Relaxed point defects in CdZn19Sn20N40 (P1)

Each is one defect in a periodic cell, named by the atoms that it adds and removes. Nearby atoms may have rearranged, and its site needn't be the most stable one. Unless it was free, the lattice is the bulk crystal's, which may come from another functional.

Cd in place of one N atom (Cd2N39Sn20Zn19, charge +2, atomic moments summing to 0.7 μB), loosely relaxed in r2SCAN:
80
Lattice="8.9385 0.0004 0.0009 -1.2625 10.4163 -0.0079 3.8389 -2.009 11.6623" pbc="T T T"
N 7.045 6.449 0.019
Sn 1.905 5.483 0.193
N 1.309 1.778 0.252
N 1.277 7.418 0.587
Sn 3.174 1.112 0.767
Sn 5.12 6.344 0.789
N 4.492 2.703 0.865
Sn 6.36 1.907 1.236
N 4.498 8.302 1.197
N 7.665 3.486 1.383
Zn 8.323 7.347 1.37
Zn 0.605 2.865 1.813
N 7.66 9.215 1.844
Zn 2.547 8.348 1.917
N 1.913 4.437 1.982
N 3.161 -0.166 2.392
Zn 3.803 3.825 2.402
N 5.13 5.362 2.597
Sn 5.738 9.228 2.563
N 6.366 0.748 2.966
Sn 7.052 4.691 2.962
N 8.309 6.306 3.132
Sn 1.236 -0.235 3.151
N 9.542 1.705 3.515
Sn 1.295 5.662 3.518
Zn 4.448 0.764 3.711
N 2.567 7.279 3.671
N 3.799 2.658 4.073
Zn 4.444 6.573 4.08
Zn 7.661 1.675 4.296
N 5.75 8.142 4.298
N 7.016 3.565 4.714
Zn 7.656 7.495 4.657
Sn 1.886 2.603 4.857
N 8.92 9.097 4.911
Sn 1.913 8.451 5.24
N 1.279 4.536 5.262
N 4.401 -0.322 5.43
Sn 5.062 3.566 5.414
Sn 5.037 9.412 5.722
N 4.454 5.497 5.809
Zn 8.322 4.531 6.003
N 7.641 0.55 6.115
Zn 9.585 -0.06 6.348
N 7.667 6.423 6.398
N 1.908 1.485 6.626
Zn 2.572 5.437 6.585
Zn 3.82 0.845 6.986
N 1.931 7.347 6.991
N 5.062 2.457 7.17
Sn 5.745 6.356 7.158
Sn 7.006 1.963 7.532
N 5.078 8.3 7.486
Sn 8.964 7.259 7.741
N 8.343 3.48 7.759
Sn 10.226 2.736 8.149
Zn 7.589 -0.759 8.174
N 9.547 -1.234 8.252
N 2.596 4.3 8.284
Zn 3.224 8.233 8.312
Zn 4.469 3.645 8.712
N 3.867 -0.263 8.751
N 5.787 5.189 8.874
N 7.049 0.794 9.284
Zn 7.68 4.609 9.33
Sn 10.886 -0.226 9.489
N 9.036 6.179 9.525
N 10.217 1.662 9.928
Sn 10.976 5.453 9.872
N 3.3 7.06 9.964
Sn 5.135 0.71 10.076
Cd 7.065 8.51 10.266
Sn 5.221 6.438 10.44
N 4.463 2.616 10.478
Zn 8.321 1.642 10.696
N 7.665 3.537 11.068
Zn 8.938 7.139 11.234
N 10.634 -1.328 11.253
Zn 11.526 2.534 11.289
Cd 2.638 8.381 11.62

Cd in place of one Sn atom (Cd2N40Sn19Zn19, charge -2), relaxed in r2SCAN:
80
Lattice="8.9385 0.0004 0.0009 -1.2625 10.4163 -0.0079 3.8389 -2.009 11.6623" pbc="T T T"
N 7.031 6.495 0.007
N 1.371 1.77 0.199
Sn 1.914 5.501 0.2
Sn 3.227 0.988 0.595
N 1.285 7.437 0.586
N 4.477 2.612 0.783
Sn 5.112 6.435 0.786
Sn 6.374 1.932 1.207
N 4.476 8.377 1.154
N 7.675 3.518 1.362
Zn 8.324 7.365 1.368
Zn 0.641 2.842 1.762
N 7.671 9.227 1.847
Zn 2.569 8.342 1.929
N 1.916 4.456 1.978
N 3.189 -0.186 2.312
Zn 3.817 3.759 2.371
Sn 5.73 9.262 2.539
N 5.125 5.374 2.556
N 6.373 0.776 2.93
Sn 7.049 4.688 2.99
Sn 1.282 -0.213 3.124
N 8.32 6.326 3.117
N 9.552 1.704 3.473
Sn 1.3 5.659 3.537
Zn 4.459 0.761 3.702
N 2.572 7.279 3.675
N 3.747 2.578 3.957
Zn 4.48 6.573 4.105
Zn 7.667 1.711 4.279
N 5.766 8.199 4.307
Zn 7.675 7.524 4.65
N 7.181 3.587 4.676
Sn 1.925 2.61 4.819
N 8.969 9.126 4.89
N 1.316 4.548 5.284
Sn 1.956 8.464 5.258
N 4.481 -0.339 5.453
Cd 5.076 3.524 5.465
N 4.416 5.637 5.844
Sn 6.406 -0.99 5.859
N 7.687 0.611 6.024
Zn 8.324 4.518 6.015
Zn 9.569 -0.071 6.407
N 7.676 6.443 6.401
N 1.92 1.514 6.608
Zn 2.605 5.466 6.606
Zn 3.835 0.864 6.996
N 1.909 7.378 7.018
Sn 5.735 6.382 7.153
N 5.093 2.351 7.404
Sn 7.04 1.845 7.57
N 5.144 8.341 7.616
N 8.334 3.447 7.781
Sn 8.926 7.332 7.762
Sn 10.25 2.762 8.136
N 9.558 -1.149 8.158
N 2.582 4.36 8.342
Zn 3.228 8.279 8.316
Zn 4.495 3.701 8.724
N 3.815 -0.257 8.782
N 5.805 5.294 8.937
Zn 7.669 -1.183 8.957
N 7.082 0.725 9.347
Zn 7.684 4.626 9.316
Sn 10.816 -0.245 9.509
N 8.957 6.253 9.545
N 10.228 1.692 9.919
Sn 10.879 5.554 9.89
Sn 5.128 0.748 10.028
N 3.268 7.103 9.976
N 4.459 2.648 10.513
Sn 5.168 6.507 10.476
Zn 8.322 1.647 10.685
N 6.395 8.145 10.694
N 7.674 3.559 11.076
Zn 8.283 7.451 11.074
N 10.695 -1.297 11.279
Zn 11.513 2.574 11.283
Cd 3.842 -1.992 11.637

Cd in place of one Sn atom (Cd2N40Sn19Zn19, charge -1, atomic moments summing to 0.8 μB), loosely relaxed in r2SCAN:
80
Lattice="8.9385 0.0004 0.0009 -1.2625 10.4163 -0.0079 3.8389 -2.009 11.6623" pbc="T T T"
N 7.031 6.492 0.008
N 1.367 1.762 0.207
Sn 1.911 5.501 0.193
Sn 3.226 0.982 0.595
N 1.281 7.435 0.588
N 4.476 2.609 0.79
Sn 5.108 6.441 0.777
Sn 6.374 1.929 1.204
N 4.468 8.38 1.157
N 7.676 3.52 1.368
Zn 8.32 7.371 1.365
Zn 0.641 2.844 1.759
Zn 2.563 8.347 1.928
N 7.661 9.23 1.852
N 1.914 4.455 1.974
N 3.177 -0.178 2.325
Zn 3.81 3.758 2.361
Sn 5.72 9.264 2.542
N 5.115 5.378 2.557
N 6.368 0.786 2.94
Sn 7.042 4.711 2.966
Sn 1.266 -0.209 3.127
N 8.32 6.332 3.12
N 9.531 1.721 3.482
Sn 1.3 5.664 3.525
Zn 4.454 0.761 3.704
N 2.572 7.283 3.678
N 3.746 2.59 3.963
Zn 4.473 6.585 4.089
Zn 7.651 1.709 4.288
N 5.761 8.199 4.311
N 7.177 3.61 4.683
Zn 7.672 7.53 4.651
Sn 1.919 2.602 4.826
N 8.964 9.13 4.892
N 1.317 4.548 5.275
Sn 1.953 8.476 5.254
N 4.48 -0.331 5.453
Cd 5.068 3.506 5.466
N 4.436 5.628 5.825
Sn 6.406 -0.983 5.859
N 7.687 0.62 6.026
Zn 8.339 4.523 6.026
Zn 9.569 -0.071 6.412
N 7.686 6.438 6.398
N 1.923 1.513 6.612
Zn 2.606 5.453 6.6
Zn 3.837 0.863 7.001
N 1.933 7.365 7.004
Sn 5.754 6.388 7.165
N 5.101 2.356 7.383
Sn 7.048 1.841 7.589
N 5.145 8.336 7.61
N 8.339 3.446 7.78
Sn 8.944 7.326 7.763
Sn 10.255 2.759 8.144
N 9.566 -1.158 8.151
N 2.591 4.359 8.332
Zn 3.231 8.279 8.32
Zn 4.499 3.698 8.725
N 3.817 -0.259 8.778
N 5.806 5.289 8.934
Zn 7.676 -1.189 8.958
Zn 7.689 4.626 9.317
N 7.083 0.716 9.352
Sn 10.818 -0.249 9.51
N 8.964 6.249 9.543
N 10.229 1.687 9.924
Sn 10.885 5.55 9.89
Sn 5.128 0.734 10.038
N 3.271 7.1 9.974
N 4.459 2.64 10.503
Sn 5.169 6.505 10.478
Zn 8.323 1.644 10.692
N 6.397 8.142 10.694
N 7.673 3.555 11.073
Zn 8.285 7.449 11.073
N 10.695 -1.299 11.28
Zn 11.512 2.574 11.282
Cd 3.84 -2.001 11.635

Zn in place of one N atom (CdN39Sn20Zn20, charge +1), loosely relaxed in r2SCAN:
80
Lattice="8.9385 0.0004 0.0009 -1.2625 10.4163 -0.0079 3.8389 -2.009 11.6623" pbc="T T T"
N 7.048 6.461 0.036
Sn 1.894 5.511 0.197
N 1.313 1.773 0.263
Sn 3.243 1.107 0.631
N 1.281 7.45 0.562
Sn 5.117 6.352 0.799
N 4.488 2.763 0.908
Sn 6.33 1.922 1.242
N 4.485 8.305 1.22
N 7.665 3.483 1.395
Zn 8.341 7.374 1.365
Zn 0.62 2.865 1.811
Zn 2.522 8.369 1.923
N 7.655 9.232 1.857
N 1.903 4.461 1.99
N 3.161 -0.126 2.345
Zn 3.79 3.839 2.42
N 5.127 5.389 2.615
Sn 5.732 9.246 2.57
N 6.352 0.761 2.972
Sn 7.044 4.706 2.961
Sn 1.254 -0.203 3.138
N 8.302 6.326 3.138
N 9.532 1.724 3.526
Sn 1.285 5.675 3.53
Zn 4.423 0.769 3.697
N 2.552 7.296 3.689
N 3.78 2.666 4.094
Zn 4.437 6.592 4.09
Zn 7.646 1.693 4.295
N 5.737 8.165 4.314
N 7.001 3.586 4.715
Zn 7.648 7.521 4.665
Sn 1.87 2.608 4.88
N 8.911 9.128 4.918
N 1.264 4.548 5.278
Sn 1.897 8.468 5.258
N 4.399 -0.314 5.437
Sn 5.05 3.571 5.425
Sn 6.307 -0.983 5.761
N 4.436 5.505 5.815
Zn 8.302 4.535 6.014
N 7.634 0.579 6.089
Zn 9.533 -0.062 6.379
N 7.655 6.436 6.404
N 1.887 1.479 6.648
Zn 2.555 5.454 6.603
Zn 3.801 0.845 6.996
N 1.895 7.367 7.014
N 5.055 2.444 7.168
Sn 5.732 6.35 7.169
Sn 6.999 1.94 7.538
N 5.047 8.297 7.497
N 8.337 3.462 7.755
Sn 8.93 7.256 7.781
Sn 10.221 2.744 8.169
N 2.602 4.3 8.291
Zn 3.197 8.231 8.341
N 9.456 -1.268 8.351
Zn 7.488 -0.852 8.391
Zn 4.477 3.643 8.713
N 3.824 -0.259 8.773
N 5.795 5.153 8.853
N 7.007 0.817 9.303
Zn 7.69 4.596 9.323
Sn 10.837 -0.235 9.514
N 9.085 6.138 9.528
N 10.201 1.666 9.947
Sn 11.041 5.47 9.893
N 3.384 7.064 9.981
Sn 5.095 0.722 10.104
Sn 5.378 6.5 10.406
Zn 7.145 8.54 10.363
N 4.442 2.633 10.493
Zn 8.302 1.644 10.725
N 7.658 3.55 11.075
Zn 8.845 7.099 11.21
N 10.563 -1.358 11.262
Zn 11.512 2.543 11.311
Cd 2.627 8.375 11.614

Zn in place of one N atom (CdN39Sn20Zn20, charge +3), loosely relaxed in r2SCAN:
80
Lattice="8.9385 0.0004 0.0009 -1.2625 10.4163 -0.0079 3.8389 -2.009 11.6623" pbc="T T T"
N 7.066 6.457 0.024
N 1.297 1.745 0.209
Sn 1.915 5.514 0.186
N 1.305 7.469 0.579
Sn 3.13 1.026 0.711
N 4.445 2.595 0.791
Sn 5.139 6.33 0.788
Sn 6.343 1.893 1.241
N 4.502 8.279 1.215
N 7.661 3.461 1.359
Zn 8.336 7.357 1.371
Zn 0.616 2.852 1.793
N 7.654 9.223 1.833
N 1.908 4.436 1.961
Zn 2.568 8.323 1.951
N 3.171 -0.185 2.361
Zn 3.786 3.774 2.363
N 5.126 5.304 2.572
Sn 5.739 9.217 2.575
N 6.364 0.74 2.961
Sn 7.064 4.679 2.95
Sn 1.237 -0.24 3.142
N 8.318 6.299 3.119
N 9.555 1.703 3.502
Sn 1.301 5.649 3.52
Zn 4.448 0.756 3.706
N 2.575 7.263 3.692
N 3.803 2.649 4.064
Zn 4.456 6.54 4.067
Zn 7.664 1.678 4.28
N 5.752 8.123 4.303
N 7.023 3.564 4.703
Zn 7.664 7.484 4.653
Sn 1.891 2.601 4.856
N 8.921 9.098 4.909
N 1.283 4.531 5.267
Sn 1.914 8.451 5.251
N 4.408 -0.321 5.432
Sn 5.072 3.557 5.41
Sn 5.05 9.409 5.727
N 4.456 5.485 5.814
Zn 8.321 4.524 5.999
N 7.636 0.56 6.078
Zn 9.543 -0.025 6.291
N 7.669 6.419 6.397
N 1.898 1.48 6.636
Zn 2.569 5.454 6.583
Zn 3.823 0.866 6.975
N 1.905 7.361 7.007
Sn 5.746 6.365 7.145
N 5.081 2.483 7.195
Sn 7.025 1.931 7.528
N 5.048 8.289 7.483
N 8.339 3.472 7.758
Sn 8.945 7.243 7.764
Sn 10.239 2.767 8.145
Zn 7.51 -0.859 8.32
N 2.62 4.328 8.289
Zn 3.201 8.246 8.306
N 9.457 -1.309 8.405
N 3.853 -0.249 8.745
Zn 4.501 3.701 8.72
N 5.834 5.308 8.941
N 7.037 0.777 9.296
Zn 7.704 4.595 9.333
Sn 10.873 -0.198 9.46
N 9.06 6.156 9.536
N 10.215 1.682 9.922
Sn 11.011 5.47 9.886
N 3.317 7.112 9.98
Sn 5.115 0.743 10.062
Zn 8.589 -1.749 10.308
N 4.468 2.651 10.475
Sn 5.241 6.555 10.482
Zn 8.318 1.648 10.677
N 7.675 3.531 11.071
N 10.5 -1.332 11.218
Zn 8.873 7.086 11.231
Zn 11.529 2.543 11.284
Cd 11.491 8.39 11.619

Zn in place of one N atom (CdN39Sn20Zn20, charge -1), loosely relaxed in r2SCAN:
80
Lattice="8.9385 0.0004 0.0009 -1.2625 10.4163 -0.0079 3.8389 -2.009 11.6623" pbc="T T T"
N 7.037 6.453 0
N 1.319 1.612 0.227
Sn 1.957 5.445 0.2
Sn 3.27 0.875 0.575
N 1.27 7.371 0.598
Zn 4.338 3.1 0.727
Sn 5.103 6.425 0.743
N 4.468 8.358 1.163
Sn 6.409 1.895 1.302
N 7.837 3.494 1.387
Zn 8.32 7.333 1.363
Zn 0.742 2.801 1.752
Zn 2.564 8.295 1.926
N 7.665 9.17 1.883
N 1.913 4.492 2.057
N 3.176 -0.244 2.373
N 5.181 5.485 2.606
Sn 5.729 9.194 2.563
Zn 3.737 4.131 2.733
Sn 7.069 4.666 2.902
N 6.46 0.698 3.037
Sn 1.267 -0.256 3.139
N 8.263 6.329 3.156
N 9.601 1.699 3.491
Zn 4.496 0.733 3.645
Sn 1.227 5.708 3.571
N 2.569 7.266 3.717
N 3.837 2.681 4.077
Zn 4.466 6.628 4.131
Zn 7.716 1.681 4.277
N 5.745 8.167 4.364
N 7.041 3.584 4.692
Zn 7.646 7.522 4.68
Sn 1.903 2.6 4.844
N 8.946 9.109 4.925
N 1.278 4.531 5.291
Sn 1.954 8.505 5.256
N 4.475 -0.292 5.447
Sn 5.117 3.554 5.45
Sn 6.397 -0.958 5.844
N 4.459 5.481 5.816
N 7.714 0.613 6.01
Zn 8.307 4.525 6.034
Zn 9.581 -0.082 6.428
N 7.673 6.428 6.419
N 1.948 1.505 6.599
Zn 2.571 5.464 6.609
Zn 3.835 0.837 7.021
N 1.943 7.372 6.992
N 5.094 2.457 7.192
Sn 5.73 6.409 7.153
Sn 7.029 1.831 7.506
N 5.116 8.336 7.577
Sn 8.955 7.357 7.749
N 8.329 3.415 7.774
Sn 10.274 2.759 8.108
N 9.563 -1.14 8.164
N 2.6 4.343 8.317
Zn 3.222 8.279 8.342
Zn 4.495 3.664 8.738
N 3.818 -0.231 8.776
N 5.76 5.258 8.862
Zn 7.662 -1.212 8.95
N 7.019 0.72 9.24
Zn 7.671 4.75 9.212
N 8.987 6.273 9.509
Sn 10.813 -0.256 9.553
N 10.21 1.703 9.893
Sn 10.877 5.523 9.883
N 3.274 7.055 9.957
Sn 5.138 0.654 10.123
Zn 8.236 1.968 10.272
N 4.494 2.595 10.485
Sn 5.157 6.419 10.468
N 6.377 8.043 10.623
N 7.631 3.779 10.958
Zn 8.276 7.438 11.07
N 10.696 -1.324 11.298
Zn 11.532 2.526 11.293
Cd 11.473 8.314 11.639

Zn in place of one N atom (CdN39Sn20Zn20, charge +2, atomic moments summing to 0.7 μB), loosely relaxed in r2SCAN:
80
Lattice="8.9385 0.0004 0.0009 -1.2625 10.4163 -0.0079 3.8389 -2.009 11.6623" pbc="T T T"
N 7.061 6.452 0.024
N 1.311 1.746 0.227
Sn 1.908 5.513 0.186
N 1.299 7.457 0.566
Sn 3.197 1.059 0.662
Sn 5.133 6.334 0.788
N 4.473 2.684 0.853
Sn 6.343 1.905 1.237
N 4.498 8.285 1.214
N 7.673 3.467 1.37
Zn 8.346 7.362 1.358
Zn 0.63 2.85 1.791
N 7.658 9.223 1.836
Zn 2.55 8.342 1.934
N 1.909 4.445 1.968
N 3.172 -0.158 2.346
Zn 3.79 3.804 2.387
N 5.13 5.343 2.59
Sn 5.74 9.226 2.565
Sn 7.059 4.687 2.949
N 6.364 0.746 2.96
Sn 1.252 -0.225 3.126
N 8.314 6.309 3.12
N 9.549 1.708 3.507
Sn 1.296 5.657 3.517
Zn 4.441 0.76 3.695
N 2.565 7.276 3.687
N 3.795 2.653 4.075
Zn 4.448 6.567 4.074
Zn 7.661 1.68 4.281
N 5.749 8.14 4.3
N 7.016 3.569 4.702
Zn 7.66 7.497 4.65
Sn 1.884 2.6 4.861
N 8.918 9.11 4.904
N 1.276 4.535 5.266
Sn 1.908 8.457 5.25
N 4.406 -0.32 5.428
Sn 5.064 3.56 5.411
Sn 5.047 9.414 5.732
N 4.447 5.491 5.807
Zn 8.314 4.527 5.999
N 7.634 0.562 6.077
Zn 9.535 -0.045 6.319
N 7.665 6.425 6.393
N 1.893 1.47 6.635
Zn 2.562 5.451 6.587
Zn 3.819 0.855 6.979
N 1.898 7.361 7.006
Sn 5.741 6.351 7.149
N 5.073 2.463 7.178
Sn 7.016 1.929 7.529
N 5.044 8.284 7.48
N 8.342 3.461 7.747
Sn 8.937 7.245 7.771
Sn 10.235 2.752 8.149
N 2.617 4.309 8.283
Zn 3.199 8.232 8.32
N 9.447 -1.304 8.401
Zn 7.489 -0.87 8.353
Zn 4.498 3.676 8.715
N 3.845 -0.257 8.75
N 5.819 5.229 8.892
N 7.028 0.79 9.294
Zn 7.702 4.588 9.321
Sn 10.864 -0.218 9.477
N 9.078 6.137 9.525
N 10.214 1.671 9.927
Sn 11.034 5.465 9.884
N 3.356 7.082 9.975
Sn 5.111 0.726 10.079
Zn 8.537 -1.771 10.345
Sn 5.326 6.542 10.443
N 4.464 2.636 10.477
Zn 8.316 1.641 10.697
N 7.671 3.535 11.067
N 10.523 -1.349 11.229
Zn 8.857 7.074 11.212
Zn 11.529 2.538 11.289
Cd 2.588 8.375 11.605

Zn in place of one Sn atom (CdN40Sn19Zn20, charge -1, atomic moments summing to 0.8 μB), relaxed in r2SCAN:
80
Lattice="8.9385 0.0004 0.0009 -1.2625 10.4163 -0.0079 3.8389 -2.009 11.6623" pbc="T T T"
N 7.036 6.498 0.003
N 1.365 1.754 0.23
Sn 1.914 5.502 0.191
Sn 3.231 0.978 0.61
N 1.285 7.44 0.592
N 4.472 2.613 0.8
Sn 5.109 6.448 0.77
Sn 6.379 1.931 1.201
N 4.466 8.389 1.156
N 7.677 3.525 1.388
Zn 8.319 7.365 1.373
Zn 0.643 2.853 1.779
Zn 2.564 8.354 1.944
N 7.663 9.23 1.871
N 1.929 4.453 1.977
N 3.19 -0.151 2.361
Zn 3.83 3.757 2.399
N 5.113 5.385 2.539
Sn 5.715 9.26 2.553
N 6.379 0.79 2.941
Sn 7.011 4.696 3.001
Sn 1.264 -0.194 3.143
N 8.307 6.314 3.125
N 9.554 1.746 3.512
Sn 1.292 5.661 3.524
Zn 4.476 0.82 3.741
N 2.579 7.271 3.688
N 3.858 2.686 4.089
Zn 4.47 6.529 4.109
Zn 7.643 1.73 4.303
N 5.747 8.172 4.314
N 7.01 3.6 4.737
Zn 7.67 7.527 4.651
Sn 1.97 2.62 4.844
N 8.963 9.127 4.898
N 1.284 4.541 5.273
Sn 1.957 8.48 5.255
N 4.487 -0.327 5.456
Zn 5.08 3.52 5.456
N 4.483 5.453 5.794
Sn 6.409 -0.995 5.859
N 7.685 0.614 6.026
Zn 8.292 4.497 6.008
Zn 9.57 -0.066 6.414
N 7.685 6.428 6.391
N 1.929 1.512 6.618
Zn 2.618 5.422 6.575
Zn 3.865 0.908 6.985
N 1.944 7.345 6.994
Sn 5.744 6.338 7.133
N 5.099 2.472 7.202
Sn 7.009 1.868 7.55
N 5.143 8.296 7.592
N 8.33 3.444 7.774
Sn 8.945 7.316 7.751
N 9.568 -1.164 8.149
Sn 10.243 2.758 8.143
N 2.586 4.354 8.326
Zn 3.23 8.279 8.311
Zn 4.5 3.686 8.682
N 3.833 -0.237 8.76
Zn 7.665 -1.188 8.941
N 5.801 5.284 8.932
N 7.061 0.733 9.321
Zn 7.687 4.627 9.311
Sn 10.827 -0.247 9.498
N 8.964 6.252 9.541
N 10.228 1.686 9.926
Sn 10.888 5.552 9.882
N 3.27 7.108 9.973
Sn 5.129 0.719 10.064
N 4.466 2.639 10.483
Sn 5.17 6.505 10.471
Zn 8.317 1.643 10.685
N 6.391 8.153 10.691
N 7.675 3.558 11.068
Zn 8.282 7.456 11.068
N 10.7 -1.292 11.272
Zn 11.516 2.576 11.286
Cd 2.573 8.403 11.639

Sn in place of one N atom (CdN39Sn21Zn19, charge +1), loosely relaxed in r2SCAN:
80
Lattice="8.9385 0.0004 0.0009 -1.2625 10.4163 -0.0079 3.8389 -2.009 11.6623" pbc="T T T"
N 7.018 6.44 0.014
Sn 1.9 5.422 0.215
N 1.317 1.811 0.276
N 1.227 7.32 0.658
Sn 3.185 1.12 0.785
Sn 5.093 6.378 0.783
N 4.499 2.725 0.888
N 4.475 8.357 1.145
Sn 6.362 1.923 1.231
N 7.657 3.508 1.398
Zn 8.27 7.331 1.396
Zn 0.589 2.867 1.814
N 7.639 9.213 1.835
Zn 2.519 8.361 1.908
N 1.917 4.416 2.02
N 3.172 -0.15 2.428
Zn 3.824 3.834 2.407
N 5.122 5.404 2.598
Sn 5.716 9.247 2.556
N 6.366 0.767 2.967
Sn 7.03 4.701 2.972
Sn 1.235 -0.233 3.124
N 8.285 6.309 3.157
N 9.54 1.706 3.514
Sn 1.283 5.686 3.512
Zn 4.453 0.767 3.736
N 2.575 7.284 3.661
N 3.823 2.672 4.076
Zn 4.443 6.583 4.1
Zn 7.664 1.681 4.302
N 5.734 8.165 4.299
N 7.015 3.572 4.72
Zn 7.632 7.503 4.678
Sn 1.9 2.639 4.824
N 8.934 9.073 4.843
Sn 1.92 8.451 5.236
N 1.273 4.557 5.252
N 4.421 -0.332 5.449
Sn 5.068 3.57 5.436
N 4.471 5.506 5.83
Sn 5.061 9.416 5.766
Zn 8.321 4.544 6.013
N 7.669 0.552 6.113
Zn 9.676 -0.029 6.256
N 7.66 6.431 6.424
N 1.946 1.537 6.577
Zn 2.574 5.43 6.584
Zn 3.818 0.833 6.996
N 1.954 7.327 6.975
N 5.066 2.437 7.169
Sn 5.746 6.357 7.214
Sn 7.009 1.943 7.536
N 5.131 8.328 7.549
Sn 8.975 7.31 7.737
N 8.335 3.472 7.759
N 9.784 -1.094 7.965
Sn 10.217 2.71 8.13
Zn 7.815 -0.762 8.189
N 2.583 4.274 8.276
Zn 3.23 8.231 8.308
Zn 4.448 3.609 8.71
N 3.88 -0.266 8.76
N 5.744 5.134 8.893
N 7.069 0.785 9.28
Zn 7.656 4.612 9.327
Sn 10.877 -0.251 9.481
N 9.016 6.176 9.502
N 10.219 1.651 9.918
Sn 10.917 5.419 9.85
N 3.225 7.02 9.946
Sn 5.15 0.689 10.073
Sn 6.755 8.337 10.318
N 4.457 2.591 10.484
Sn 5.085 6.303 10.502
Zn 8.327 1.63 10.706
N 7.65 3.534 11.073
Zn 8.927 7.232 11.172
N 10.765 -1.293 11.286
Zn 11.512 2.522 11.288
Cd 2.696 8.385 11.615

Sn in place of one N atom (CdN39Sn21Zn19, charge +3), loosely relaxed in r2SCAN:
80
Lattice="8.9385 0.0004 0.0009 -1.2625 10.4163 -0.0079 3.8389 -2.009 11.6623" pbc="T T T"
N 7.049 6.451 0.036
N 1.258 1.788 0.248
Sn 1.903 5.475 0.213
N 1.281 7.42 0.586
Sn 3.139 1.277 0.836
Sn 5.124 6.338 0.807
N 4.501 2.802 0.928
N 4.484 8.301 1.212
Sn 6.334 1.931 1.286
N 7.649 3.494 1.404
Zn 8.325 7.352 1.374
Zn 0.577 2.885 1.831
N 7.644 9.221 1.836
Zn 2.532 8.358 1.917
N 1.903 4.438 2.005
N 3.155 -0.133 2.348
Zn 3.805 3.889 2.46
N 5.135 5.401 2.631
Sn 5.727 9.234 2.569
N 6.35 0.749 2.992
Sn 7.046 4.713 2.985
Sn 1.229 -0.229 3.128
N 8.302 6.326 3.143
N 9.532 1.707 3.534
Sn 1.282 5.678 3.531
Zn 4.427 0.764 3.726
N 2.547 7.301 3.678
N 3.79 2.66 4.084
Zn 4.422 6.59 4.097
Zn 7.64 1.696 4.298
N 5.736 8.151 4.302
N 7.003 3.574 4.731
Zn 7.636 7.508 4.666
Sn 1.882 2.63 4.864
N 8.902 9.11 4.904
N 1.27 4.555 5.277
Sn 1.889 8.456 5.254
N 4.376 -0.319 5.437
Sn 5.045 3.572 5.427
Sn 5.003 9.403 5.719
N 4.439 5.505 5.819
Zn 8.314 4.538 6.01
Zn 9.548 0.047 6.202
N 7.612 0.536 6.158
N 7.661 6.433 6.404
N 1.898 1.487 6.634
Zn 2.561 5.454 6.6
Zn 3.808 0.845 6.988
N 1.908 7.373 7.017
N 5.045 2.447 7.172
Sn 5.739 6.358 7.159
Sn 6.989 1.991 7.547
N 5.076 8.304 7.499
N 8.35 3.478 7.758
Sn 8.953 7.217 7.774
Zn 7.578 -0.703 8.107
Sn 10.227 2.741 8.16
N 2.61 4.293 8.28
Zn 3.232 8.228 8.325
N 9.442 -1.35 8.495
Zn 4.473 3.641 8.712
N 3.848 -0.273 8.764
N 5.81 5.156 8.852
N 7.038 0.812 9.297
Zn 7.699 4.581 9.339
Sn 10.884 -0.214 9.514
N 9.094 6.115 9.524
N 10.213 1.666 9.943
Sn 11.034 5.434 9.885
N 3.357 7.057 9.972
Sn 5.118 0.73 10.073
Sn 5.279 6.387 10.419
Sn 7.072 8.597 10.359
N 4.454 2.629 10.49
Zn 8.321 1.657 10.714
N 7.661 3.541 11.086
Zn 8.932 7.032 11.218
N 10.5 -1.356 11.271
Zn 11.524 2.538 11.313
Cd 2.628 8.358 11.609

Sn in place of one N atom (CdN39Sn21Zn19, charge +5), loosely relaxed in r2SCAN:
80
Lattice="8.9385 0.0004 0.0009 -1.2625 10.4163 -0.0079 3.8389 -2.009 11.6623" pbc="T T T"
Sn 1.818 5.478 0.123
N 1.402 1.76 0.197
Sn 3.182 0.841 0.563
N 1.291 7.407 0.573
Sn 5.141 6.458 0.732
N 4.469 8.353 1.134
Sn 6.381 1.888 1.169
N 7.635 3.5 1.314
Zn 8.284 7.395 1.276
Zn 0.575 2.77 1.72
Sn 3.854 3.731 1.838
N 7.675 9.237 1.777
N 1.82 4.402 1.944
Zn 2.592 8.289 1.906
N 3.22 -0.21 2.336
Sn 5.753 9.28 2.472
N 5.099 5.337 2.556
N 6.363 0.792 2.908
Sn 7.038 4.663 2.923
Sn 1.277 -0.288 3.096
N 8.173 6.359 3.05
N 9.571 1.657 3.408
Sn 1.102 5.731 3.405
Zn 4.484 0.684 3.667
N 2.601 7.154 3.678
N 3.818 2.846 3.987
Zn 4.621 6.791 3.958
Zn 7.71 1.636 4.225
N 5.819 8.252 4.268
Zn 3.303 4.874 4.417
N 7.149 3.553 4.657
Zn 7.678 7.536 4.668
Sn 1.843 2.502 4.802
N 9.003 9.072 4.852
N 1.388 4.539 5.159
Sn 1.985 8.445 5.23
N 4.495 -0.335 5.404
Sn 5.284 3.411 5.484
Sn 6.419 -0.983 5.832
N 4.557 5.381 5.825
N 7.737 0.584 5.957
Zn 8.375 4.52 6.002
Zn 9.604 -0.128 6.364
N 7.709 6.395 6.374
N 1.974 1.474 6.565
Zn 2.577 5.502 6.758
Zn 3.847 0.786 6.979
N 1.958 7.362 6.984
Sn 5.783 6.392 7.143
N 5.161 2.367 7.221
Sn 7.119 1.758 7.521
N 5.137 8.297 7.55
N 8.385 3.383 7.735
Sn 8.969 7.336 7.725
N 9.569 -1.172 8.106
Sn 10.328 2.735 8.088
N 2.629 4.329 8.332
Zn 3.249 8.259 8.302
N 3.839 -0.273 8.738
Zn 4.517 3.667 8.679
Zn 7.694 -1.24 8.894
N 5.821 5.249 8.906
Zn 7.73 4.763 8.982
N 7.071 0.668 9.283
Sn 10.831 -0.279 9.447
N 8.977 6.218 9.512
N 10.251 1.656 9.861
Sn 10.901 5.531 9.873
N 3.28 7.084 9.949
Sn 5.137 0.686 10.013
Zn 8.351 1.771 10.284
N 4.449 2.592 10.41
Sn 5.167 6.476 10.446
N 6.417 8.118 10.644
Zn 8.282 7.408 11.024
N 10.645 -1.302 11.242
Zn 11.508 2.544 11.209
N 7.683 3.066 11.571
N 10.876 4.433 11.63
Cd 2.561 8.409 11.563
